Relaxed surfaces of NiCu4Al5 (C2/m)

Miller indices refer to the conventional cell with roughly a = 11.9 Å, b = 4.0 Å, c = 6.8 Å, beta = 123.5°. A slab's termination, or an adsorbate's site, needn't be the most stable one. Unless it was free, the lattice is the bulk crystal's, which may come from another functional.

A (010) slab (30 Al, 24 Cu and 6 Ni atoms), relaxed in r2SCAN:
60
Lattice="6.7479 0 0 0.1624 9.9152 0 0 0 24.1769" pbc="T T F"
Al 0.081 4.958 6.942
Al 2.684 3.692 7.018
Al 4.226 6.223 7.018
Ni 0 0 7.11
Cu 2.337 1.072 7.059
Al 4.812 1.45 7.107
Cu 0.303 2.543 7.082
Cu 6.607 7.372 7.082
Al 2.098 8.465 7.107
Cu 4.573 8.843 7.059
Al 5.465 3.493 9.009
Ni 3.455 4.958 9.01
Al 1.446 6.422 9.009
Al 3.374 0 9.073
Al 0.761 1.152 9.059
Cu 3.297 2.401 9.103
Cu 1.188 3.863 9.102
Cu 5.722 6.052 9.102
Cu 3.613 7.515 9.103
Al 6.15 8.763 9.059
Ni 0 0 11.079
Cu 2.288 1.116 11.09
Al 4.772 1.478 11.071
Cu 0.18 2.567 11.075
Al 2.735 3.801 11.081
Al 0.081 4.958 11.081
Al 4.175 6.114 11.081
Cu 6.73 7.349 11.075
Al 2.138 8.438 11.071
Cu 4.623 8.799 11.09
Al 3.374 0 13.096
Al 0.72 1.157 13.096
Cu 3.275 2.391 13.102
Al 5.43 3.48 13.106
Cu 1.168 3.842 13.087
Ni 3.455 4.958 13.098
Cu 5.743 6.073 13.087
Al 1.48 6.435 13.106
Cu 3.636 7.524 13.102
Al 6.19 8.759 13.096
Cu 2.267 1.095 15.075
Cu 0.158 2.557 15.074
Al 2.694 3.806 15.118
Al 0.081 4.958 15.104
Al 4.216 6.109 15.118
Cu 6.753 7.358 15.074
Cu 4.643 8.82 15.075
Ni 0 0 15.167
Al 4.738 1.465 15.168
Al 2.172 8.451 15.168
Cu 3.152 2.414 17.095
Al 5.391 3.507 17.07
Cu 1.118 3.885 17.117
Ni 3.455 4.958 17.067
Cu 5.792 6.03 17.117
Al 1.519 6.408 17.07
Cu 3.759 7.501 17.095
Al 3.374 0 17.235
Al 0.771 1.265 17.158
Al 6.14 8.65 17.158

A (51-1) slab (30 Al, 24 Cu and 6 Ni atoms), relaxed in r2SCAN:
60
Lattice="7.8519 0 0 -0.1099 8.5305 0 0 0 24.6937" pbc="T T F"
Cu 3.852 1.436 7.217
Al 5.545 5.558 7.198
Al 2.116 5.982 7.15
Al 5.647 8.428 7.161
Cu 3.613 4.046 7.367
Cu -0.004 4.373 7.362
Ni 1.787 8.414 7.439
Cu 7.602 6.855 7.502
Al 1.531 2.3 7.564
Al 5.895 2.789 7.563
Al 0.136 0.311 8.979
Al 3.469 8.317 9.09
Cu 1.763 4.271 9.184
Al 3.694 2.681 9.349
Ni 7.637 2.699 9.286
Cu 5.748 7.113 9.32
Cu 1.52 6.842 9.406
Al 3.877 5.548 9.543
Cu 5.653 1.103 9.556
Al 7.235 5.107 9.619
Al 5.962 3.121 11.045
Al 1.464 2.646 11.124
Cu 7.529 7.106 11.148
Cu 7.452 1.13 11.343
Cu 3.778 1.359 11.335
Al 1.623 5.491 11.365
Ni 5.561 5.51 11.353
Al 1.811 8.346 11.528
Cu 3.579 3.913 11.563
Al 5.15 7.898 11.606
Cu 5.577 1.381 13.131
Al 3.896 5.927 13.088
Al 7.236 5.479 13.166
Ni 3.485 8.315 13.341
Al 7.423 8.334 13.328
Cu 5.379 3.935 13.358
Cu 1.705 4.164 13.351
Cu 1.517 6.718 13.546
Al 3.194 2.173 13.648
Al 7.693 2.648 13.57
Al 1.921 0.187 15.074
Cu 3.503 4.192 15.138
Al 5.17 8.276 15.15
Al 5.462 2.613 15.345
Cu 7.526 6.983 15.287
Ni 1.519 2.596 15.407
Cu 3.298 6.711 15.374
Cu 7.394 1.023 15.509
Al 5.577 5.508 15.604
Al 1.169 4.983 15.715
Al 3.262 2.505 17.13
Al 7.626 2.994 17.13
Cu 1.444 6.969 17.192
Cu 1.309 0.921 17.332
Cu 5.544 1.248 17.327
Ni 7.26 5.41 17.255
Cu 5.304 3.858 17.477
Al 3.4 5.396 17.532
Al 6.931 7.843 17.543
Al 3.502 8.267 17.496

A (31-3) slab (30 Al, 24 Cu and 6 Ni atoms), relaxed in r2SCAN:
60
Lattice="8.4668 0 0 2.7242 8.0846 0 0 0 24.6747" pbc="T T F"
Al 7.327 3.36 7.234
Al 3.87 4.287 7.171
Al 8.435 6.014 7.209
Cu 5.975 5.613 7.407
Cu 7.013 7.952 7.412
Cu 2.444 6.445 7.472
Ni 2.915 2.023 7.59
Cu 1.442 4.14 7.565
Al 6.777 0.529 7.679
Al 4.606 7.923 7.781
Al 1.001 2.185 8.974
Al 4.529 1.44 9.191
Al 5.602 4.033 9.329
Cu 4.169 5.963 9.267
Ni 0.013 0 9.365
Cu 8.107 4.474 9.39
Cu 3.086 3.631 9.482
Cu 7.044 2.133 9.563
Al 6.734 6.619 9.606
Al 10.161 5.888 9.755
Al 6.638 0.139 10.966
Al 4.37 7.481 11.13
Cu 9.758 3.912 11.255
Cu 8.718 1.567 11.371
Al 2.738 2.011 11.358
Cu 5.228 2.459 11.354
Ni 8.341 6.05 11.363
Cu 4.183 0.102 11.481
Al 3.876 4.655 11.562
Al 7.301 3.879 11.711
Al 6.514 6.205 12.963
Al 9.939 5.429 13.112
Cu 6.908 1.897 13.194
Cu 2.373 0.433 13.304
Ni 5.475 4.034 13.312
Cu 8.587 7.625 13.321
Al 11.077 8.073 13.317
Cu 4.057 6.172 13.419
Al 0.979 2.604 13.545
Al 4.453 1.861 13.709
Al 3.655 4.197 14.919
Al 7.082 3.465 15.068
Cu 6.771 7.951 15.112
Cu 2.262 6.453 15.193
Ni 2.611 2 15.31
Cu 5.708 5.61 15.285
Al 8.214 6.051 15.346
Cu 9.646 4.122 15.408
Al 6.562 0.559 15.484
Al 4.348 7.899 15.701
Al 0.742 2.162 16.894
Al 4.314 1.471 16.996
Cu 3.906 5.944 17.109
Ni 10.9 8.061 17.085
Cu 2.904 3.639 17.203
Cu 6.802 2.132 17.263
Cu 7.841 4.471 17.268
Al 6.488 6.724 17.441
Al 5.381 4.07 17.466
Al 9.945 5.798 17.504

A (10-1) slab (20 Al, 16 Cu and 4 Ni atoms), relaxed in r2SCAN with the first 16 atoms held:
40
Lattice="4.0148 0 0 0 9.9165 0 0 0 27.3774" pbc="T T F"
Cu 0 2.467 11.431
Al 0 4.848 11.556
Ni 0 9.806 11.556
Cu 0 7.229 11.681
Al 2.007 8.621 12.265
Cu 2.007 5.951 12.669
Al 2.007 3.356 12.925
Al 0 1.326 13.56
Cu 0 8.648 13.817
Al 0 5.978 14.22
Cu 2.007 7.37 14.804
Ni 2.007 4.793 14.929
Al 2.007 9.751 14.929
Cu 2.007 2.215 15.055
Al 0 3.607 15.639
Cu 0 0.937 16.042
Cu 0 8.692 7.231
Al 0 6.148 7.741
Cu 2.007 7.49 8.031
Al 2.007 9.911 7.982
Ni 2.007 4.954 8.312
Cu 2.007 2.359 8.517
Al 0 3.686 8.871
Cu 0 1.03 9.153
Al 0 8.444 9.593
Al 2.007 6.405 10.196
Cu 2.007 3.786 10.509
Al 2.007 1.04 10.768
Al 0 8.233 16.302
Al 2.007 6.19 16.936
Cu 2.007 3.68 17.194
Al 2.007 0.997 17.653
Cu 0 2.414 18.001
Ni 0 9.664 18.299
Cu 0 7.115 18.447
Al 0 4.717 18.64
Al 2.007 8.46 18.871
Cu 2.007 5.827 19.374
Al 2.007 3.183 19.712
Al 0 1.231 20.092

A (20-1) slab (30 Al, 24 Cu and 6 Ni atoms), relaxed in r2SCAN:
60
Lattice="4.0148 0 0 0 12.0856 0 0 0 30.8945" pbc="T T F"
Al 0 4.658 7.238
Ni 2.007 6.018 7.322
Al 0 7.347 7.473
Cu 2.007 3.802 8.402
Cu 0 9.821 8.447
Cu 0 2.257 8.53
Cu 2.007 8.262 8.495
Al 0 0.056 9.57
Al 2.007 6.13 9.666
Al 2.007 10.298 9.717
Al 0 4.135 9.944
Al 2.007 2.017 10.115
Al 0 8.177 10.282
Cu 2.007 4.363 11.429
Cu 0 6.013 11.42
Cu 0 10.441 11.446
Cu 2.007 12.021 11.379
Al 0 0.78 12.578
Ni 2.007 2.162 12.648
Al 2.007 6.859 12.629
Ni 0 8.23 12.719
Al 2.007 9.624 12.712
Al 0 3.546 12.763
Cu 2.007 12.051 13.931
Cu 2.007 4.397 13.983
Cu 0 6.021 13.959
Cu 0 10.439 14.004
Al 2.007 2.26 15.13
Al 0 8.328 15.17
Al 0 0.255 15.447
Al 2.007 6.298 15.447
Al 0 4.269 15.724
Al 2.007 10.337 15.765
Cu 0 2.157 16.89
Cu 0 6.575 16.936
Cu 2.007 8.199 16.912
Cu 2.007 0.546 16.964
Al 0 9.051 18.132
Al 2.007 2.973 18.183
Ni 0 4.366 18.175
Ni 2.007 10.434 18.247
Al 2.007 5.738 18.266
Al 0 11.817 18.317
Cu 0 2.156 19.449
Cu 2.007 0.575 19.516
Cu 0 6.584 19.475
Cu 2.007 8.233 19.466
Al 0 4.42 20.613
Al 2.007 10.58 20.779
Al 0 8.461 20.951
Al 2.007 2.299 21.178
Al 2.007 6.466 21.228
Al 0 0.455 21.324
Cu 0 2.776 22.448
Cu 2.007 4.335 22.4
Cu 0 10.34 22.365
Cu 2.007 8.795 22.492
Al 0 5.249 23.422
Ni 2.007 6.578 23.573
Al 0 7.939 23.656

A (40-1) slab (40 Al, 32 Cu and 8 Ni atoms), relaxed in r2SCAN:
80
Lattice="8.0295 0 0 2.0074 11.3436 0 0 0 25.9363" pbc="T T F"
Al 2.004 3.114 7.075
Al 3.993 4.821 7.93
Al 8.048 4.818 7.926
Cu 4.002 7.296 7.907
Cu 8.038 7.292 7.906
Al 4.016 10.092 7.996
Al 8.025 10.103 8.015
Cu 3.969 2.502 8.551
Cu 8.073 2.5 8.554
Cu 2.005 8.782 8.571
Cu 6.021 8.772 8.563
Ni 2.008 11.287 8.617
Ni 6.02 11.291 8.611
Al 6.021 1.251 9.103
Al 6.019 6.336 9.14
Al 2.006 1.182 9.229
Cu 6.021 3.868 9.186
Al 2.006 6.357 9.178
Cu 2.007 3.921 9.432
Al 4.014 8.262 10.049
Al 8.029 8.253 10.047
Al 1.997 10.189 10.74
Al 6.03 10.19 10.73
Cu 4.029 1.287 10.774
Cu 8.014 1.285 10.775
Al 4.044 4.075 10.761
Al 8 4.077 10.759
Cu 6.022 7.785 11.441
Cu 6.022 2.718 11.518
Ni 2.007 5.273 11.511
Ni 6.022 5.272 11.469
Cu 2.006 7.789 11.46
Cu 2.006 2.709 11.619
Al 2.009 0.302 12.204
Al 6.02 0.308 12.231
Al 4.018 6.426 12.243
Al 8.026 6.424 12.247
Cu 4.016 9.227 12.232
Cu 8.027 9.221 12.234
Al 4.044 2.242 12.968
Al 8 2.237 12.969
Al 2.006 4.178 13.732
Al 6.024 4.171 13.706
Cu 2.006 6.596 13.705
Cu 6.025 6.602 13.703
Al 2.004 9.397 13.694
Al 6.025 9.399 13.689
Cu 2.009 1.77 14.318
Cu 6.022 1.761 14.418
Ni 4.015 10.55 14.425
Cu 4.016 8.034 14.476
Cu 8.03 8.038 14.496
Ni 8.029 10.551 14.467
Al 4.044 0.402 15.177
Al 8.001 0.405 15.175
Cu 4.031 3.194 15.161
Cu 8.015 3.193 15.163
Al 4.025 5.634 15.197
Al 8.021 5.633 15.206
Al 2.008 7.561 15.887
Al 6.023 7.57 15.889
Cu 2.008 0.559 16.504
Cu 6.023 0.611 16.75
Al 2.008 3.297 16.708
Al 6.023 3.229 16.833
Al 4.016 9.466 16.758
Al 8.032 9.487 16.797
Ni 4.015 4.536 17.319
Ni 8.032 4.532 17.326
Cu 3.971 1.979 17.383
Cu 8.076 1.978 17.385
Cu 4.017 7.041 17.365
Cu 8.03 7.051 17.373
Al 2.006 5.731 17.94
Al 6.027 5.72 17.922
Cu 2.021 8.527 18.029
Cu 6.013 8.531 18.031
Al 2.029 11.002 18.006
Al 6.004 11.005 18.01
Al 2.011 1.366 18.862

A (001) slab (15 Al, 12 Cu and 3 Ni atoms), relaxed in r2SCAN with the first 14 atoms held:
30
Lattice="4.0148 0 0 -2.0074 5.9515 0 0 0 30.048" pbc="T T F"
Al 0 5.377 11.428
Cu 2.007 3.899 11.736
Cu 0 0.328 12.691
Al 2.007 1.867 12.982
Cu 0 3.406 13.274
Cu 0 5.785 14.229
Al 2.007 4.308 14.537
Al 0 1.414 14.956
Ni 0 3.733 15.793
Al 2.007 0.101 16.63
Al 2.007 3.159 17.049
Cu 0 1.681 17.357
Cu 0 4.061 18.312
Al 2.007 5.6 18.603
Cu 2.007 2.671 7.214
Al 0 4.092 7.236
Cu 2.007 5.442 7.693
Cu 0 1.992 8.557
Al 2.007 0.528 8.812
Al 2.007 3.603 9.382
Ni 2.007 5.942 10.172
Al 0 2.31 10.981
Cu 2.007 1.191 18.892
Cu 2.007 3.564 19.876
Al 0 2.137 20.168
Al 0 5.093 20.56
Ni 2.007 1.461 21.409
Al 0 0.633 22.403
Al 2.007 3.687 22.377
Cu 0 5.24 22.898

A (11-1) slab (15 Al, 12 Cu and 3 Ni atoms), relaxed in r2SCAN:
30
Lattice="6.2809 0 0 -1.4602 6.1978 0 0 0 23.7649" pbc="T T F"
Al -0.052 2.145 7.168
Cu 4.508 3.931 7.413
Al 2.695 5.558 7.87
Al 2.337 2.902 8.112
Cu 0.481 4.481 8.299
Ni 0.036 0.035 8.413
Cu 4.328 1.688 8.565
Al 2.188 0.429 9.466
Cu 0.351 2.249 9.658
Al 4.763 4.19 9.817
Al 5.126 0.423 10.527
Cu 3.185 2.378 10.708
Al 1.374 4.166 10.803
Cu 5.46 2.897 11.829
Cu 3.075 0.096 11.935
Al 1.127 1.496 11.882
Ni 3.538 4.595 11.882
Al -0.58 5.024 12.962
Cu 5.35 0.614 13.057
Al 3.409 2.57 13.238
Al 2.312 5 13.948
Cu 1.904 0.744 14.107
Al 0.066 2.564 14.299
Cu 4.207 1.305 15.2
Ni 2.218 2.957 15.352
Cu 0.313 4.71 15.466
Al 6.198 0.091 15.653
Al 4.38 3.633 15.894
Cu 2.567 5.26 16.352
Al 2.306 0.848 16.597

A (30-1) slab (30 Al, 24 Cu and 6 Ni atoms), relaxed in r2SCAN:
60
Lattice="4.0148 0 0 0 16.8776 0 0 0 25.0939" pbc="T T F"
Al 0 4.449 7.308
Cu 2.007 8.316 7.279
Al 0 12.121 7.364
Al 2.007 14.081 7.417
Cu 0 9.684 7.635
Cu 0 1.641 7.666
Ni 2.007 5.698 7.703
Al 0 7.094 7.96
Al 0 16.07 7.957
Cu 2.007 3.213 8.073
Al 2.007 10.164 8.983
Al 2.007 0.928 9.059
Cu 0 13.902 9.139
Cu 2.007 15.399 9.54
Al 0 2.977 9.614
Cu 2.007 7.366 9.591
Ni 0 11.408 9.637
Al 2.007 4.974 9.975
Cu 0 8.926 10.067
Al 2.007 12.721 10.064
Al 0 15.829 10.979
Cu 2.007 2.728 11.076
Al 0 6.686 11.188
Ni 2.007 0.231 11.497
Al 2.007 8.708 11.549
Cu 0 4.291 11.62
Cu 0 13.068 11.555
Al 0 10.682 11.97
Cu 2.007 14.626 12.006
Al 0 1.501 12.055
Al 2.007 4.703 13.039
Cu 0 8.456 13.088
Al 2.007 12.4 13.124
Cu 2.007 1.913 13.474
Cu 2.007 10.014 13.539
Al 0 14.374 13.545
Ni 0 5.973 13.597
Al 2.007 16.396 13.905
Cu 0 3.476 14.018
Al 2.007 7.253 14.114
Al 0 10.361 15.03
Cu 2.007 14.156 15.027
Al 0 1.23 15.119
Al 2.007 3.227 15.48
Ni 2.007 11.674 15.457
Cu 0 15.716 15.503
Cu 0 7.683 15.554
Al 0 5.276 16.035
Cu 2.007 9.179 15.955
Al 0 12.918 16.111
Cu 0 2.992 17.021
Al 2.007 7.012 17.137
Al 2.007 15.988 17.134
Ni 0 0.506 17.391
Cu 2.007 4.563 17.428
Cu 2.007 13.398 17.459
Al 0 9.001 17.677
Al 2.007 10.961 17.73
Al 2.007 1.755 17.786
Cu 0 14.766 17.815

A (11-2) slab (50 Al, 40 Cu and 10 Ni atoms), relaxed in r2SCAN:
100
Lattice="6.2809 0 0 -0.3542 17.0588 0 0 0 26.6751" pbc="T T F"
Ni 0.199 0.06 7.361
Cu 4.394 1.479 7.835
Cu 4.536 3.919 7.797
Cu 4.336 12.568 7.787
Cu 4.196 10.131 7.943
Al 0.013 14.888 7.894
Al 2.323 2.684 7.981
Al 2.143 11.307 7.971
Al 0.414 6.545 8.144
Al 2.186 8.539 8.093
Al 2.036 16.946 8.112
Al 2.74 5.364 8.601
Al 2.495 13.952 8.618
Cu 0.551 4.171 8.804
Cu 0.331 12.649 8.821
Cu 0.182 10.134 8.945
Cu 0.278 1.739 9.025
Al 4.826 8.154 9.141
Al 4.692 16.639 9.158
Ni 4.899 5.734 9.523
Ni 4.683 14.217 9.585
Al 4.58 11.787 10.05
Cu 3.218 1.251 10.132
Al 4.797 3.304 10.089
Cu 2.986 9.762 10.176
Cu 2.881 7.158 10.322
Cu 2.714 15.711 10.329
Al 0.914 8.454 10.687
Al 0.558 14.14 10.741
Al 0.765 17.041 10.713
Al 0.745 5.581 10.781
Al 1.423 2.821 10.925
Al 1.197 11.345 10.928
Cu 5.485 1.271 11.336
Cu 5.303 9.792 11.318
Al 3.654 5.208 11.649
Cu 5.132 7.256 11.557
Cu 4.98 15.781 11.552
Al 3.464 13.729 11.66
Ni 3.572 2.82 12.107
Ni 3.376 11.335 12.107
Al 3.431 0.424 12.506
Al 3.239 8.942 12.512
Cu 1.748 6.908 12.613
Cu 1.566 15.445 12.606
Cu 1.613 4.318 12.834
Cu 1.432 12.848 12.839
Al 5.739 2.788 13.212
Al 5.558 11.31 13.202
Al 5.948 5.641 13.338
Al 5.771 14.17 13.338
Al -0.124 8.494 13.463
Al -0.297 17.03 13.473
Cu 4.002 6.964 13.841
Cu 3.828 15.492 13.836
Cu 3.867 4.374 14.062
Cu 3.694 12.896 14.069
Al 2.376 2.339 14.163
Al 2.184 10.858 14.169
Ni 2.043 8.462 14.568
Ni 1.884 17.006 14.568
Al 1.961 6.074 15.026
Al 1.796 14.612 15.015
Cu 0.483 4.026 15.119
Cu 0.281 12.559 15.123
Cu 0.13 10.011 15.339
Cu 0.312 1.49 15.358
Al 4.064 16.996 15.747
Al 4.192 8.461 15.75
Al 4.87 5.701 15.895
Al 4.703 14.201 15.934
Al 4.701 2.828 15.988
Al 4.496 11.3 15.962
Cu 2.546 12.63 16.346
Cu 2.734 4.124 16.353
Cu 2.629 1.52 16.499
Cu 2.397 10.031 16.543
Al 0.818 7.978 16.586
Al 0.681 16.554 16.625
Ni 0.578 14.123 17.09
Ni 0.716 5.548 17.153
Al 0.789 3.128 17.534
Al 0.568 11.701 17.517
Cu 5.337 9.543 17.65
Cu 5.433 1.148 17.73
Cu 5.063 7.111 17.871
Cu 4.929 15.692 17.854
Al 2.875 5.918 18.074
Al 2.765 14.388 18.057
Al 5.201 4.737 18.532
Al 3.429 2.743 18.583
Al 3.225 11.395 18.563
Cu 1.419 1.151 18.732
Al 3.292 8.598 18.694
Al 3.117 17.034 18.704
Cu 1.221 9.803 18.84
Al 5.248 13.453 18.781
Cu 1.078 7.362 18.878
Cu 0.925 15.773 18.888
Ni 5.416 11.222 19.314

A (100) slab (15 Al, 12 Cu and 3 Ni atoms), relaxed in r2SCAN with the first 13 atoms held:
30
Lattice="4.0148 0 0 0 6.7479 0 0 0 28.7177" pbc="T T F"
Al 0 4.184 11.732
Cu 2.007 5.735 11.68
Al 2.007 1.475 12.028
Cu 0 6.743 12.942
Cu 2.007 3.623 13.133
Al 0 2.143 14.047
Al 2.007 6.181 14.343
Cu 0 4.631 14.396
Ni 0 0.162 15.516
Al 2.007 3.536 15.516
Cu 0 2.442 16.637
Al 2.007 0.891 16.69
Al 0 4.93 16.985
Al 0 4.434 7.425
Cu 2.007 3.18 8.05
Cu 0 0.074 8.236
Al 2.007 5.453 8.965
Al 0 2.554 9.436
Cu 2.007 1.099 9.494
Ni 2.007 3.468 10.547
Al 0 0.028 10.582
Cu 2.007 3.408 17.882
Cu 0 0.349 18.148
Al 2.007 5.621 18.919
Al 0 2.87 19.234
Cu 2.007 1.318 19.469
Ni 2.007 3.698 20.395
Al 0 0.587 20.729
Al 0 4.623 21.28
Cu 2.007 6.045 21.317

A (201) slab (40 Al, 32 Cu and 8 Ni atoms), relaxed in r2SCAN:
80
Lattice="4.0148 0 0 0 22.3956 0 0 0 26.0899" pbc="T T F"
Ni 0 22.241 7.297
Al 0 19.855 7.623
Al 2.007 8.215 7.697
Cu 0 6.83 7.769
Cu 2.007 18.283 7.781
Al 2.007 2.798 8.248
Cu 0 4.2 8.22
Cu 2.007 15.595 8.159
Al 0 14.199 8.303
Al 2.007 0.071 8.516
Al 0 17.044 8.612
Al 2.007 5.568 8.687
Al 0 11.411 8.677
Cu 2.007 12.82 8.926
Cu 0 1.614 9.073
Cu 2.007 10.159 9.3
Al 0 8.503 9.537
Cu 0 21.433 9.579
Al 2.007 19.712 9.691
Ni 2.007 17.246 10.048
Ni 0 5.999 10.066
Al 2.007 14.794 10.481
Al 0 3.576 10.586
Cu 0 13.139 10.596
Cu 2.007 1.883 10.658
Cu 0 10.499 11.051
Cu 2.007 21.769 11.131
Al 2.007 6.14 11.43
Al 0 17.399 11.395
Al 2.007 9.058 11.485
Al 2.007 11.96 11.545
Al 0 20.279 11.627
Al 0 0.804 11.735
Cu 0 7.615 12.013
Cu 2.007 18.796 12.1
Cu 2.007 16.272 12.403
Cu 0 5.087 12.491
Al 0 14.547 12.539
Al 2.007 3.34 12.613
Ni 0 12.091 12.97
Ni 2.007 0.913 13.12
Al 0 9.664 13.477
Cu 2.007 7.918 13.599
Al 2.007 20.853 13.551
Cu 0 19.128 13.686
Cu 0 16.604 13.99
Cu 2.007 5.389 14.077
Al 2.007 12.201 14.355
Al 0 1.044 14.544
Al 2.007 15.121 14.463
Al 0 3.946 14.605
Al 0 6.864 14.66
Al 2.007 18 14.695
Cu 2.007 2.505 15.039
Cu 0 13.631 14.959
Cu 0 11.121 15.432
Al 2.007 9.428 15.504
Cu 2.007 22.261 15.494
Al 0 20.606 15.609
Ni 2.007 7.005 16.024
Ni 0 18.154 16.042
Al 0 15.688 16.398
Cu 2.007 13.967 16.511
Al 2.007 4.501 16.553
Cu 0 2.845 16.79
Cu 2.007 11.391 17.017
Cu 0 0.184 17.164
Al 2.007 1.593 17.413
Al 0 7.436 17.403
Al 2.007 18.355 17.478
Al 0 12.934 17.574
Al 0 10.206 17.842
Al 2.007 21.201 17.787
Cu 2.007 8.804 17.869
Cu 0 19.805 17.931
Cu 2.007 6.175 18.321
Cu 0 17.117 18.309
Al 0 4.789 18.393
Al 2.007 15.544 18.467
Ni 2.007 13.159 18.792
